Relaxed structures from a DFT study of an interstitial N2 molecule in amorphous InGaZnO4 of low density (4.75 g/cm³)

They can include metastable forms and reference structures, such as a clean host or a free molecule. Learned potentials proposed many of the starting structures, and made any amorphous part.

A periodic cell (Ga24In24N2O96Zn24), relaxed in r2SCAN:
170
Lattice="13.7735 0 0 0 13.7735 0 0 0 13.7735" pbc="T T T"
O 8.63 8.453 0.028
O 3.469 9.786 0.116
O 0.894 12.28 0.135
Ga 13.139 1.539 0.203
O 11.942 0.15 0.299
O 2.547 7.049 0.349
O 5.708 7.763 0.417
O 8.612 2.205 0.456
O 5.412 2.823 0.599
O 9.869 5.42 0.613
Ga 1.88 10.795 0.626
Ga 2.623 5.207 0.668
In 10.582 8.941 0.688
Ga 7.486 7.163 0.834
Zn 12.55 12.136 0.787
Zn 4.742 1.046 0.878
O 3.014 0.294 1.016
O 6.785 10.879 0.997
Zn 6.998 12.735 1.02
O 12.366 4.877 1.344
O 7.244 5.369 1.503
In 4.024 7.748 1.654
O 8.764 13.37 1.796
O 13.348 2.093 1.933
O 4.055 5.372 1.917
Zn 5.602 4.192 1.962
O 1.525 4.586 2.113
Ga 10.912 5.775 2.1
O 6.09 0.379 2.192
Ga 13.604 3.907 2.313
O 11.071 7.573 2.297
O 9.824 10.082 2.313
O 2.351 11.381 2.311
In 8.004 1.44 2.38
Zn 7.694 9.987 2.405
O 7.675 8.016 2.607
O 11.92 12.521 2.619
O 4.86 9.482 2.833
In 2.386 13.571 2.898
Zn 12.713 0.448 2.995
In 9.95 12.067 2.995
O 7.064 3.164 3.098
Zn 8.105 4.841 3.24
Ga 3.784 10.886 3.308
O 10.024 4.927 3.501
O 3.135 7.465 3.5
Zn 10.039 8.517 3.512
O 3.7 1.415 3.688
In 2.643 5.463 3.667
O 0.635 0.003 3.837
Ga 5.237 0.375 3.834
O 13.019 4.194 4.017
O 4.152 12.614 3.954
O 8.043 11.065 4.056
O 9.441 2.069 4.251
Ga 7.506 7.559 4.399
In 11.141 3.485 4.523
O 6.955 5.856 4.498
O 3.988 4.156 4.642
O 12.085 1.319 4.743
In 4.398 8.577 4.731
O 6.772 0.591 4.8
Zn 7.593 2.436 4.93
O 9.739 12.945 4.939
Ga 3.239 2.534 5.11
O 9.091 8.257 5.07
O 3.345 10.321 5.064
Zn 7.76 12.761 5.056
Ga 10.405 0.784 5.298
O 1.46 5.771 5.375
O 1.437 2.613 5.469
O 6.468 8.702 5.569
In 0.333 0.821 5.72
In 5.523 4.976 5.774
In 8.241 10.01 5.907
Zn 3.226 11.999 5.912
In 0.195 4.26 5.972
O 4.441 7.018 6.067
O 6.742 3.377 6.232
O 11.909 3.84 6.447
O 1.909 13.362 6.417
O 4.051 1.708 6.529
Zn 2.698 6.423 6.644
O 7.379 11.809 6.74
O 10.225 1.485 7.025
Zn 5.769 2.131 7.273
N 13.374 10.722 7.351
O 4.303 12.741 7.391
Ga 3.133 0.439 7.508
In 5.861 7.764 7.467
O 13.305 1.518 7.566
Ga 11.704 2.463 7.666
O 3.509 4.843 7.652
O 6.045 5.591 7.691
O 9.332 9.881 7.681
O 6.835 0.626 7.839
Ga 6.074 12.733 7.778
N 13.733 9.866 7.925
Zn 8.691 0.904 8.01
O 0.632 4.276 8.152
O 2.164 7.157 8.389
O 7.672 7.518 8.405
Zn 0.87 2.258 8.814
In 8.552 11.407 8.81
Ga 2.099 5.233 8.891
O 4.948 8.973 8.856
O 2.449 1.18 9.014
O 5.599 2.976 9.032
Ga 4.807 4.64 9.046
Ga 7.378 5.786 8.968
Zn 9.08 8.554 9.112
O 9.47 13.167 9.107
O 12.601 6.845 9.225
O 6.54 11.819 9.277
O 11.473 3.192 9.366
O 8.852 4.995 9.525
Zn 3.422 8.168 9.637
In 0.543 7.91 9.719
In 13.057 4.824 9.81
O 8.384 1.815 9.876
Ga 6.503 1.938 10.209
Zn 9.639 3.368 10.17
O 3.272 4.443 10.159
O 5.941 5.691 10.188
In 6.082 10.068 10.253
O 8.272 9.973 10.369
O 5.403 0.464 10.537
O 1.152 5.899 10.507
Ga 9.334 0.322 10.649
Zn 3.47 1.073 10.608
O 0.23 2.907 10.582
O 2.011 9.091 10.596
O 9.579 7.6 10.789
Zn 12.321 2.118 10.995
O 12.976 9.053 10.998
In 11.624 7.427 11.068
O 10.944 0.896 11.246
Zn 8.947 5.802 11.317
O 3.631 7.147 11.403
O 11.988 5.415 11.481
Ga 2.752 5.454 11.618
O 6.307 8.64 11.788
O 6.531 2.808 11.892
Zn 8.344 8.73 11.923
O 5.344 11.205 11.866
Ga 5.032 12.997 11.901
O 3.177 13.263 11.913
O 3.444 2.293 12.09
Zn 1.564 2.85 12.069
O 9.561 4.022 12.057
In 5.618 6.619 12.068
O 8.631 0.101 12.321
In 2.387 8.477 12.559
Ga 4.862 3.274 12.658
O 7.555 6.077 12.731
O 4.368 5.036 12.786
Ga 12.954 9.414 12.81
Zn 7.224 1.307 12.948
O 1.749 4.583 12.948
O 0.837 1.259 12.955
O 11.953 2.611 13.024
O 11.817 7.924 13.136
In 11.406 4.604 13.216
In 10.271 1.054 13.293
Ga 2.016 13.644 13.281
O 5.908 13.704 13.386
In 5.591 9.858 13.473
O 0.839 9.459 13.608
In 8.21 4.259 13.692
O 11.865 10.553 13.755

A periodic cell (Ga24In24N2O96Zn24), relaxed in HSE06:
170
Lattice="13.7735 0 0 0 13.7735 0 0 0 13.7735" pbc="T T T"
O 8.649 8.444 0.028
O 3.459 9.815 0.082
O 0.891 12.271 0.109
Ga 13.127 1.538 0.218
O 11.922 0.161 0.279
O 8.611 2.215 0.437
O 2.541 7.07 0.367
O 5.701 7.773 0.426
O 5.4 2.814 0.576
O 9.895 5.404 0.623
Ga 1.868 10.794 0.616
Ga 2.551 5.238 0.713
In 10.588 8.944 0.693
Zn 4.721 1.038 0.848
Ga 7.476 7.182 0.833
Zn 12.514 12.143 0.771
O 2.99 0.295 1.022
O 6.774 10.859 0.991
Zn 6.979 12.715 1.011
O 12.374 4.882 1.356
O 7.251 5.374 1.48
In 4.034 7.718 1.667
O 8.727 13.368 1.831
O 13.338 2.092 1.943
Zn 5.6 4.214 1.891
O 4.024 5.359 1.907
Ga 10.927 5.787 2.108
O 6.051 0.367 2.17
O 1.488 4.61 2.153
In 7.944 1.43 2.328
Ga 13.579 3.896 2.345
O 11.083 7.584 2.297
O 9.849 10.099 2.315
O 2.323 11.378 2.304
Zn 7.725 9.992 2.394
O 7.665 8.023 2.601
O 11.904 12.54 2.605
O 4.805 9.473 2.837
In 2.389 13.571 2.901
Zn 12.729 0.438 3.043
In 9.951 12.085 3.006
O 7.104 3.156 3.07
Zn 8.114 4.848 3.224
Ga 3.737 10.875 3.314
O 10.032 4.96 3.51
O 3.162 7.431 3.511
Zn 10.091 8.552 3.529
O 3.696 1.404 3.714
In 2.631 5.456 3.695
Ga 5.226 0.357 3.822
O 0.664 0.006 3.861
O 4.132 12.602 3.942
O 13 4.176 4.047
O 8.073 11.061 4.059
O 9.498 2.117 4.328
Ga 7.517 7.568 4.389
O 6.963 5.866 4.482
In 11.118 3.532 4.573
O 6.782 0.58 4.745
O 3.967 4.161 4.671
In 4.39 8.58 4.734
O 12.124 1.284 4.794
Zn 7.612 2.42 4.907
O 9.748 12.976 4.932
Ga 3.236 2.526 5.132
O 9.096 8.269 5.056
O 3.321 10.307 5.069
Zn 7.778 12.762 5.058
Ga 10.437 0.796 5.332
O 1.449 5.762 5.393
O 1.434 2.607 5.493
O 6.471 8.697 5.56
In 0.337 0.814 5.745
In 5.54 4.979 5.742
In 8.237 10.007 5.899
Zn 3.196 11.971 5.942
In 0.198 4.251 5.995
O 4.438 7.039 6.073
O 6.712 3.359 6.181
O 11.918 3.841 6.476
O 1.89 13.342 6.45
O 4.036 1.698 6.551
Zn 2.694 6.434 6.657
O 7.371 11.797 6.725
O 10.251 1.462 7.069
Zn 5.773 2.126 7.263
N 13.264 10.779 7.28
O 4.303 12.728 7.392
Ga 3.128 0.419 7.52
In 5.865 7.757 7.459
O 13.315 1.52 7.589
Ga 11.718 2.459 7.691
O 3.501 4.872 7.673
O 6.048 5.584 7.651
O 9.328 9.886 7.663
O 6.842 0.609 7.811
Ga 6.077 12.719 7.77
N 13.64 9.939 7.859
Zn 8.701 0.876 8.032
O 0.639 4.286 8.174
O 7.698 7.492 8.336
O 2.149 7.172 8.4
Zn 0.878 2.255 8.835
In 8.552 11.385 8.806
Ga 2.101 5.248 8.912
Ga 7.386 5.773 8.915
O 4.977 8.944 8.873
O 2.448 1.16 9.023
O 5.62 2.988 9.019
Ga 4.81 4.645 9.036
Zn 9.081 8.535 9.084
O 9.462 13.132 9.132
O 12.614 6.837 9.249
O 6.546 11.788 9.254
O 11.486 3.202 9.382
O 8.835 4.973 9.51
Zn 3.414 8.182 9.638
In 0.544 7.907 9.734
In 13.079 4.829 9.834
O 8.382 1.79 9.885
O 5.95 5.73 10.136
Ga 6.497 1.928 10.194
Zn 9.637 3.358 10.166
O 3.29 4.463 10.164
O 8.266 9.947 10.346
In 6.089 10.061 10.259
O 5.405 0.451 10.527
O 1.172 5.908 10.525
Zn 3.468 1.054 10.616
O 0.239 2.916 10.6
O 2 9.085 10.607
Ga 9.341 0.304 10.658
O 9.596 7.591 10.772
Zn 12.326 2.127 11.001
O 12.97 9.046 10.998
In 11.631 7.423 11.076
O 10.937 0.914 11.24
Zn 8.945 5.797 11.29
O 3.642 7.171 11.425
O 12.025 5.427 11.508
Ga 2.796 5.465 11.632
O 6.317 8.646 11.802
O 6.523 2.787 11.87
Zn 8.358 8.716 11.917
O 5.354 11.199 11.859
Ga 5.032 12.987 11.893
O 3.181 13.262 11.929
In 5.643 6.623 12.027
O 3.446 2.299 12.077
Zn 1.57 2.857 12.093
O 9.578 4.037 12.053
O 8.651 0.095 12.333
Ga 4.867 3.276 12.634
In 2.389 8.487 12.565
O 4.429 5.044 12.732
O 7.563 6.078 12.714
Ga 12.95 9.415 12.805
Zn 7.228 1.301 12.924
O 0.833 1.268 12.981
O 11.947 2.619 13.038
O 1.793 4.595 12.96
O 11.81 7.936 13.133
In 11.426 4.611 13.224
In 10.275 1.08 13.274
Ga 2.002 13.641 13.282
O 5.912 13.698 13.37
In 5.574 9.856 13.471
O 0.833 9.452 13.603
In 8.246 4.281 13.686
O 11.853 10.55 13.741
